Relaxed surfaces of Zn2Ge3O8 (P4332)

Miller indices refer to the conventional cell with roughly a = 8.3 Å. A slab's termination, or an adsorbate's site, needn't be the most stable one. Unless it was free, the lattice is the bulk crystal's, which may come from another functional.

A (100) slab (24 Ge, 64 O and 16 Zn atoms), relaxed in r2SCAN:
104
Lattice="8.2166 0 0 0 8.2166 0 0 0 30.3313" pbc="T T F"
O 7.435 3.565 7.374
Zn 6.752 1.827 7.627
O 2.737 3.143 7.563
O 0.427 1.412 7.761
O 6.995 6.969 7.815
Ge 1.084 3.091 8.031
O 5.353 5.211 8.095
O 5.304 0.79 8.163
O 0.853 5.094 8.201
Ge 7.191 5.156 8.189
O 3.407 7.055 8.189
Ge 5.174 7.073 8.213
Zn 3.919 4 8.766
Zn 0.091 8.153 8.937
O 1.065 3.233 9.855
Ge 5.115 1.064 10.023
O 7.366 5.2 10.008
O 1.224 7.042 9.97
Ge 3.03 7.199 9.997
O 5.105 7.293 10.045
O 3.257 0.798 10.132
O 4.985 2.874 10.13
Ge 1.01 5.13 10.081
O 2.965 5.214 10.137
O 7.019 0.921 10.213
Zn 2.036 2.031 11.022
Zn 6.19 6.134 11.226
O 1.199 5.029 11.889
O 3.203 6.973 11.895
O 5.23 1.147 11.967
Ge 7.237 1.052 12.028
O 4.948 4.909 11.992
Ge 5.147 3.111 12.057
Ge 3.075 5.167 12.109
O 6.96 2.922 12.176
O 3.183 3.181 12.181
O 0.818 1.167 12.26
O 7.1 7.403 12.321
Zn 8.179 4.138 13.09
Zn 4.07 8.202 13.126
O 2.969 4.972 13.919
O 7.302 0.955 14.037
O 2.864 1.213 14.028
O 4.92 2.963 13.956
Ge 1.057 1.022 14.146
Ge 7.2 7.2 14.128
O 1.132 2.999 14.24
Ge 3.121 3.095 14.171
O 7.306 5.386 14.3
O 0.863 7.434 14.275
O 5.308 7.334 14.353
Zn 2.083 6.194 15.143
Zn 6.134 2.085 15.189
O 0.911 1.277 16.031
O 2.908 3.226 15.979
O 7.354 3.325 16.057
O 7.085 7.107 16.091
Ge 1.017 3.092 16.204
Ge 7.16 5.131 16.185
Ge 5.096 7.203 16.161
O 0.915 5.064 16.294
O 5.353 5.321 16.303
O 5.248 0.863 16.412
O 3.296 7.071 16.375
Zn 0.038 0.03 17.241
Zn 4.146 4.094 17.205
O 1.117 3.294 18.01
O 7.399 5.275 18.071
Ge 5.142 1.059 18.222
O 1.256 7.031 18.155
O 5.034 7.289 18.151
O 3.269 0.8 18.339
Ge 0.979 5.16 18.303
Ge 3.07 7.219 18.274
O 7.018 0.921 18.442
O 5.013 2.864 18.436
O 2.986 5.256 18.364
Zn 2.027 2.025 19.105
Zn 6.181 6.139 19.309
O 1.198 5.029 20.118
O 5.251 1.105 20.194
O 4.959 4.906 20.199
O 3.231 6.982 20.202
Ge 7.207 1.021 20.25
O 0.85 1.092 20.323
Ge 5.186 3.091 20.334
O 3.111 3.185 20.286
Ge 3.102 5.172 20.308
O 6.992 2.934 20.362
O 7.152 7.342 20.477
Zn 8.126 4.045 21.395
Zn 4.298 8.109 21.566
Ge 1.025 1.048 22.142
O 7.363 0.986 22.13
O 4.809 2.947 22.142
Ge 3.043 2.965 22.119
O 2.863 1.103 22.236
O 2.913 4.899 22.169
Ge 7.132 7.199 22.3
O 1.222 2.861 22.516
O 7.79 5.521 22.57
Zn 1.464 5.935 22.704
O 5.48 7.251 22.769
O 0.782 7.674 22.958

A (100) slab (24 Ge, 64 O and 16 Zn atoms), relaxed in r2SCAN with the first 47 atoms held:
104
Lattice="8.2166 0 0 0 8.2166 0 0 0 29.5843" pbc="T T F"
O 5.031 7.294 11.191
Ge 5.135 1.057 11.266
Ge 0.997 5.135 11.325
Ge 3.051 7.219 11.296
O 3.253 0.81 11.414
O 2.977 5.24 11.4
O 7.018 0.909 11.513
O 5.017 2.864 11.467
Zn 2.033 2.033 12.302
Zn 6.183 6.141 12.344
O 1.199 5.017 13.132
O 5.24 1.131 13.246
O 4.964 4.918 13.232
O 3.199 6.972 13.178
Ge 7.219 1.027 13.32
Ge 5.165 3.111 13.35
Ge 3.081 5.165 13.38
O 0.81 1.145 13.521
O 6.972 2.91 13.468
O 3.185 3.185 13.454
O 7.072 7.361 13.567
Zn 8.196 4.129 14.356
Zn 4.087 8.196 14.398
O 4.918 2.963 15.232
O 2.963 4.964 15.187
O 7.294 0.923 15.3
O 2.864 1.199 15.286
Ge 1.057 0.997 15.404
Ge 3.111 3.081 15.434
Ge 7.19 7.16 15.374
O 1.131 2.977 15.508
O 0.855 7.407 15.522
O 7.307 5.353 15.576
O 5.307 7.307 15.621
Zn 2.075 6.183 16.41
Zn 6.141 2.075 16.452
O 2.91 3.199 17.241
O 0.909 1.244 17.286
O 7.361 3.299 17.34
O 7.085 7.085 17.354
Ge 5.106 7.19 17.428
Ge 1.027 3.051 17.488
Ge 7.16 5.106 17.458
O 0.923 5.031 17.562
O 5.353 5.307 17.576
O 3.299 7.072 17.63
O 5.253 0.855 17.675
O 2.683 1.322 6.757
O 2.898 4.712 6.832
O 7.453 0.85 7.065
O 4.838 2.905 7.052
Ge 3.099 3.012 7.319
O 0.952 7.391 7.299
Ge 1.053 1.014 7.414
O 1.028 2.947 7.432
O 7.338 5.444 7.405
Ge 7.282 7.245 7.434
O 5.45 7.332 7.393
Zn 2.192 6.027 8.026
Zn 6.167 2.06 8.079
O 2.894 3.126 9.123
O 0.978 1.214 9.23
O 7.311 3.267 9.175
Ge 7.154 5.087 9.236
Ge 5.083 7.216 9.172
Ge 0.998 3.069 9.312
O 7.134 7.118 9.281
O 5.263 0.864 9.446
O 0.937 5.03 9.364
O 5.352 5.33 9.362
O 3.279 7.043 9.373
Zn 4.145 4.091 10.232
Zn 0.055 0.008 10.401
O 1.107 3.257 11.124
O 7.404 5.238 11.14
O 1.256 7.01 11.243
Zn 4.055 4.178 18.414
Zn 0.021 0.036 18.496
O 1.152 3.244 19.331
Ge 5.052 1.072 19.445
O 7.448 5.227 19.362
Ge 1.073 5.143 19.53
O 2.928 5.274 19.548
O 1.2 7.045 19.469
Ge 3.034 7.152 19.526
O 5.026 7.287 19.465
O 3.186 0.783 19.558
O 5.039 2.927 19.567
O 6.962 0.936 19.722
Zn 2.132 2.003 20.593
Zn 6.339 6.134 20.604
O 5.022 1.208 21.35
Ge 4.992 3.236 21.361
O 1.066 5.003 21.418
Ge 7.11 1.02 21.501
O 3.128 6.954 21.461
O 5.172 4.982 21.619
O 3.237 3.246 21.741
O 0.591 1.549 21.768
Zn 0.137 3.47 21.84
O 6.62 2.754 22.127
Zn 4.744 7.624 22.064
O 6.684 7.589 22.087
Ge 2.827 5.206 22.267

A (210) slab (36 Ge, 96 O and 24 Zn atoms), relaxed in r2SCAN:
156
Lattice="8.2166 0 0 0 18.3728 0 0 0 25.3401" pbc="T T F"
O 7.423 15.755 6.968
Zn 7.535 4.227 7.448
O 5.568 4.681 7.426
O 6.788 9.388 7.528
O 0.891 13.828 7.621
O 0.911 5.027 7.662
O 7.04 0.226 7.792
Ge 7.232 14.186 7.845
O 3.384 9.519 7.862
O 5.457 14.043 7.924
O 3.378 2.84 8.135
Ge 5.22 9.399 8.152
O 6.774 2.726 8.263
Ge 7.227 16.94 8.297
Zn 1.827 15.347 8.393
Ge 5.005 3.27 8.468
Zn 5.89 6.182 8.456
O 1.25 7.651 8.467
O 4.804 7.689 8.524
O 7.423 12.434 8.592
O 5.318 16.705 8.642
O 0.906 16.954 8.706
Ge 2.984 7.867 8.847
O 2.915 12.325 8.8
Ge 1.008 12.411 8.806
Zn 8.18 9.101 8.871
O 1.183 10.642 9.121
Ge 1.065 5.844 9.202
Ge 7.164 1.276 9.292
Zn 4.304 18.138 9.266
O 2.951 6.155 9.405
Ge 5.133 15.062 9.417
O 7.165 15.144 9.44
O 0.781 1.275 9.521
O 5.211 1.403 9.521
O 7.431 6.244 9.546
O 4.963 10.558 9.452
O 3.309 14.886 9.467
Zn 2.106 2.771 9.578
Ge 3.052 10.611 9.558
Zn 6.204 11.926 9.998
O 5.048 3.89 10.179
O 7.313 17.898 10.202
O 2.942 8.919 10.304
O 1.229 13.37 10.343
Ge 1.012 17.922 10.276
O 1.205 4.408 10.357
O 2.825 18.094 10.408
Ge 3.081 13.293 10.494
O 5.028 13.402 10.511
O 7.356 8.699 10.657
Zn 4.17 5.509 10.827
Zn 8.21 14.725 11.045
O 6.975 2.11 11.07
O 3.137 11.52 11.145
Ge 5.173 2.263 11.234
O 5.259 15.766 11.218
O 3.184 2.249 11.345
O 0.967 6.765 11.269
Ge 7.247 6.903 11.261
O 0.957 16.334 11.375
O 5.417 6.859 11.481
O 7.102 11.365 11.609
Zn 6.16 17.42 11.732
Zn 2.036 8.279 11.933
O 4.902 0.513 11.977
O 1.121 0.346 12.094
Ge 3.083 0.47 12.144
Ge 1.058 5.047 12.141
O 3.268 14.063 12.127
O 7.459 5.258 12.181
Ge 7.207 9.66 12.226
O 3.022 5.015 12.333
O 6.999 13.965 12.289
Ge 5.147 14.268 12.27
O 5.336 9.479 12.457
O 0.862 9.668 12.542
Zn 8.193 1.921 12.558
O 4.97 3.193 12.798
Zn 4.085 10.94 12.783
O 1.227 3.382 12.883
O 7.13 7.846 13.007
Ge 3.099 3.201 13.114
Ge 1.039 16.966 13.07
O 2.891 17.269 13.052
O 3.351 7.603 13.159
Ge 5.167 7.814 13.199
Ge 7.191 12.391 13.196
O 5.229 12.515 13.246
O 7.376 17.171 13.214
Zn 6.144 4.582 13.407
O 0.794 12.348 13.364
Zn 2.051 13.814 13.608
O 2.993 1.496 13.731
O 1.309 6.002 13.859
O 7.293 10.612 13.995
O 5.065 14.9 13.966
Ge 3.139 5.958 14.079
O 5.075 6.096 14.071
Ge 1.064 10.598 14.106
O 1.151 15.468 14.122
O 7.245 1.341 14.195
O 2.867 10.751 14.27
Zn 4.102 16.508 14.295
Zn 0.062 7.352 14.513
O 3.247 4.162 14.683
O 0.92 17.832 14.829
Ge 7.19 17.941 14.846
O 6.933 13.14 14.932
O 7.05 3.942 15.036
O 5.314 8.453 14.983
O 5.337 17.864 14.997
O 3.205 13.336 15.138
Ge 5.121 13.312 15.064
O 0.94 8.971 15.162
Zn 2.096 0.935 15.343
Ge 7.161 2.25 15.783
O 3.323 6.617 15.795
Zn 6.215 10.09 15.762
O 1.103 11.458 15.819
O 4.89 11.586 15.82
O 0.855 2.303 15.889
O 7.059 6.706 15.936
O 3.057 16.09 15.9
Ge 1.025 16.172 15.924
O 7.417 16.348 15.873
Ge 3.056 11.585 16.048
Ge 5.173 7.017 16.138
Zn 0.195 13.096 16.074
O 5.291 2.219 16.219
Ge 5.116 0.45 16.535
O 7.023 0.536 16.54
Zn 4.071 3.76 16.469
Ge 7.092 4.994 16.493
O 5.015 14.279 16.634
O 3.314 0.427 16.748
O 1.21 14.529 16.698
O 0.696 5.172 16.817
O 5.358 5.21 16.873
Zn 1.782 6.679 16.885
Ge 0.896 9.591 16.872
Zn 5.935 15.887 16.947
Ge 3.118 14.294 17.043
O 2.666 10.135 17.077
Ge 1.112 3.462 17.188
O 7.487 10.021 17.205
O 1.349 17.191 17.416
O 7.492 3.342 17.478
O 2.931 12.635 17.548
Ge 3.124 17.048 17.496
O 5.02 7.834 17.678
O 4.999 17.406 17.72
O 2.68 3.473 17.812
O 1.459 8.18 17.914
Zn 3.427 8.634 17.892
O 3.315 15.479 18.372

A (110) slab (24 Ge, 64 O and 16 Zn atoms), relaxed in r2SCAN:
104
Lattice="8.2166 0 0 0 11.62 0 0 0 25.636" pbc="T T F"
O 7.544 3.121 6.984
O 6.835 11.404 6.984
O 2.747 2.935 7.296
O 3.415 11.59 7.296
Ge 0.889 2.937 7.6
Ge 5.274 11.588 7.6
O 1.186 1.364 8.357
O 4.977 1.541 8.357
Zn 6.202 3.095 8.381
O 5.233 7.04 8.411
O 0.929 7.485 8.411
Zn 8.177 11.43 8.381
Ge 3.081 1.453 8.538
O 1.261 4.46 8.474
O 4.817 4.457 8.479
O 1.346 10.068 8.479
O 4.901 10.065 8.474
Ge 3.065 4.231 8.773
Zn 0.069 5.972 8.802
Zn 6.093 8.553 8.802
Ge 3.097 10.294 8.773
Ge 5.068 5.912 9.724
Ge 1.095 8.613 9.724
O 3.094 0.133 9.825
O 3.068 2.772 9.825
O 6.897 5.452 9.901
O 3.183 5.634 9.865
O 2.979 8.891 9.865
O 7.482 9.073 9.901
O 7.31 0.043 10.165
O 7.069 2.862 10.165
Ge 7.19 1.453 11.306
Ge 7.133 4.345 11.342
O 5.015 6.933 11.276
O 1.147 7.592 11.276
Ge 7.246 10.18 11.342
O 5.19 4.441 11.39
Zn 1.96 5.848 11.375
Zn 4.203 8.677 11.375
O 0.972 10.084 11.39
Zn 2.06 0.097 11.505
Zn 4.103 2.808 11.505
O 5.33 1.34 11.648
O 0.832 1.565 11.648
O 0.745 4.341 11.554
O 5.417 10.184 11.554
O 7.252 2.908 12.678
O 6.922 5.608 12.731
O 7.457 8.917 12.731
O 7.127 11.617 12.678
Ge 5.105 5.778 12.778
Ge 1.057 8.747 12.778
Ge 0.997 2.937 12.858
O 2.813 3.107 12.905
O 3.349 11.418 12.905
Ge 5.166 11.588 12.858
O 3.144 5.807 12.958
O 3.019 8.718 12.958
O 4.94 7.15 13.988
O 1.222 7.375 13.988
O 4.853 4.374 14.082
Zn 8.211 5.907 14.131
Zn 6.168 8.618 14.131
O 1.309 10.151 14.082
O 1.082 4.274 14.246
O 5.08 10.251 14.246
Zn 0.094 0.038 14.261
Zn 6.068 2.867 14.261
Ge 3.025 4.37 14.294
Ge 3.081 7.263 14.33
Ge 3.137 10.155 14.294
O 5.256 1.123 14.36
O 0.907 1.782 14.36
O 2.961 5.853 15.471
O 3.202 8.672 15.471
O 2.789 3.263 15.735
O 3.374 11.262 15.735
O 7.291 3.081 15.771
O 7.177 5.943 15.811
O 7.202 8.582 15.811
O 7.088 11.444 15.771
Ge 5.203 0.102 15.912
Ge 0.959 2.803 15.912
Zn 1.985 0.162 16.834
Zn 4.177 2.743 16.834
Ge 7.174 4.484 16.862
Ge 7.205 10.041 16.862
Ge 7.19 7.263 17.098
O 5.037 1.23 17.225
O 1.125 1.675 17.225
O 0.709 4.258 17.157
O 5.369 4.255 17.162
O 0.793 10.27 17.162
O 5.454 10.267 17.157
Zn 2.094 5.62 17.254
O 0.868 7.174 17.279
O 5.294 7.351 17.279
Zn 4.069 8.905 17.254
Ge 4.997 5.778 18.036
Ge 1.165 8.747 18.036
O 6.856 5.78 18.34
O 7.523 8.745 18.34
O 3.436 5.594 18.652
O 2.727 8.931 18.652
